Relaxed crystal structures

Cu2CdGe3S8 (P-4), relaxed in r2SCAN:
{"group": "P-4", "cell": {"a": 5.26, "c": 10.749}, "sites": [["Cu", "2g", 0, 0.5, 0.2333], ["Cd", "1d", 0.5, 0.5, 0.5], ["Ge", "1a", 0, 0, 0], ["Ge", "2g", 0, 0.5, 0.7565], ["S", "4h", 0.2623, 0.2518, 0.1113], ["S", "4h", 0.2372, 0.7701, 0.3543]]}

Cu2CdGe3S8 (C2), relaxed in r2SCAN:
{"group": "C2", "cell": {"a": 7.647, "b": 10.173, "c": 7.722, "beta": 90.47}, "sites": [["Cu", "2a", 0, 0.5, 0], ["Cu", "2b", 0, 0.0082, 0.5], ["Cd", "2b", 0, 0.5007, 0.5], ["Ge", "2a", 0, 0.0017, 0], ["Ge", "4c", 0.2303, 0.2524, 0.7524], ["S", "4c", 0.2504, 0.1241, 0.9972], ["S", "4c", 0.0135, 0.8775, 0.2454], ["S", "4c", 0.2372, 0.1469, 0.5065], ["S", "4c", 0.51, 0.8647, 0.2315]]}

Cu2CdGe3S8 (P1), relaxed in r2SCAN:
{"group": "P1", "cell": {"a": 7.478, "b": 6.437, "c": 6.145, "alpha": 90.02, "beta": 90.09, "gamma": 89.88}, "sites": [["Cu", "1a", 0.25, 0.333, 0], ["Cu", "1a", 0.7328, 0.6385, 0.5118], ["Cd", "1a", -0.0092, 0.8216, 0.0028], ["Ge", "1a", 0.7401, 0.3316, -0.0142], ["Ge", "1a", 0.241, 0.6633, 0.5201], ["Ge", "1a", 0.4905, 0.1621, 0.4987], ["S", "1a", 0.2463, 0.3317, 0.3719], ["S", "1a", 0.7405, 0.3097, 0.3675], ["S", "1a", 0.4872, 0.8304, 0.3687], ["S", "1a", 0.4939, 0.1472, 0.8692], ["S", "1a", -0.0075, 0.8125, 0.4142], ["S", "1a", 0.9877, 0.1899, 0.8684], ["S", "1a", 0.2758, 0.6645, 0.8713], ["S", "1a", 0.7067, 0.6518, 0.8829]]}

Cu2Cd3Ge4S12 (I-4), relaxed in r2SCAN:
{"group": "I-4", "cell": {"a": 5.344, "c": 32.554}, "sites": [["Cu", "4f", 0, 0.5, 0.0765], ["Cd", "4e", 0, 0, 0.6629], ["Cd", "2d", 0, 0.5, 0.75], ["Ge", "2a", 0, 0, 0], ["Ge", "4f", 0, 0.5, 0.9211], ["Ge", "2c", 0, 0.5, 0.25], ["S", "8g", 0.259, 0.2494, 0.0362], ["S", "8g", 0.2413, 0.7704, 0.1152], ["S", "8g", 0.1984, 0.2482, 0.2063]]}

Cu2CdGe5S12 (I-4), relaxed in r2SCAN:
{"group": "I-4", "cell": {"a": 5.298, "c": 31.024}, "sites": [["Cu", "4f", 0, 0.5, 0.0915], ["Cd", "2a", 0, 0, 0], ["Ge", "4f", 0, 0.5, 0.9118], ["Ge", "4e", 0, 0, 0.6714], ["Ge", "2c", 0, 0.5, 0.25], ["S", "8g", 0.2703, 0.2615, 0.0501], ["S", "8g", 0.7509, 0.2383, 0.1336], ["S", "8g", 0.2512, 0.2515, 0.211]]}

Cu2CdGe4S10 (I-42d), relaxed in r2SCAN:
{"group": "I-42d", "cell": {"a": 5.277, "c": 52.533}, "sites": [["Cu", "8c", 0, 0, 0.6958], ["Cd", "4a", 0, 0, 0], ["Ge", "8c", 0, 0, 0.1978], ["Ge", "8c", 0, 0, 0.6016], ["S", "16e", 0.2625, 0.2706, 0.0296], ["S", "16e", 0.2376, 0.7516, 0.0792], ["S", "8d", 0.2506, 0.25, 0.125]]}

Cu2Cd3Ge2S8 (P-4), relaxed in r2SCAN:
{"group": "P-4", "cell": {"a": 5.403, "c": 11.274}, "sites": [["Cu", "2g", 0, 0.5, 0.2641], ["Cd", "1d", 0.5, 0.5, 0.5], ["Cd", "1a", 0, 0, 0], ["Cd", "1c", 0.5, 0.5, 0], ["Ge", "2g", 0, 0.5, 0.736], ["S", "4h", 0.2543, 0.247, 0.1454], ["S", "4h", 0.2382, 0.7781, 0.3692]]}

Cu2CdGe3S8 (P2), relaxed in r2SCAN:
{"group": "P2", "cell": {"a": 5.448, "b": 10.17, "c": 5.358, "beta": 90.05}, "sites": [["Ge", "1a", 0, 0, 0], ["Ge", "1c", 0.5, 0.2502, 0], ["Ge", "1b", 0, 0.767, 0.5], ["Cu", "1b", 0, 0.2442, 0.5], ["Cu", "1a", 0, 0.5135, 0], ["Cd", "1d", 0.5, 0.5229, 0.5], ["S", "2e", 0.2574, 0.1206, 0.2479], ["S", "2e", 0.2415, 0.3703, 0.7674], ["S", "2e", 0.2295, 0.6572, 0.2338], ["S", "2e", 0.2467, 0.8959, 0.7377]]}

Cu2CdGe3S8 (R-3m), relaxed in r2SCAN:
{"group": "R-3m", "cell": {"a": 7.11, "c": 19.25}, "sites": [["Cu", "6c", 0, 0, 0.4249], ["Cd", "3a", 0, 0, 0], ["Ge", "9d", 0.5, 0, 0.5], ["S", "6c", 0, 0, 0.2381], ["S", "18h", 0.1577, 0.8423, 0.0949]]}
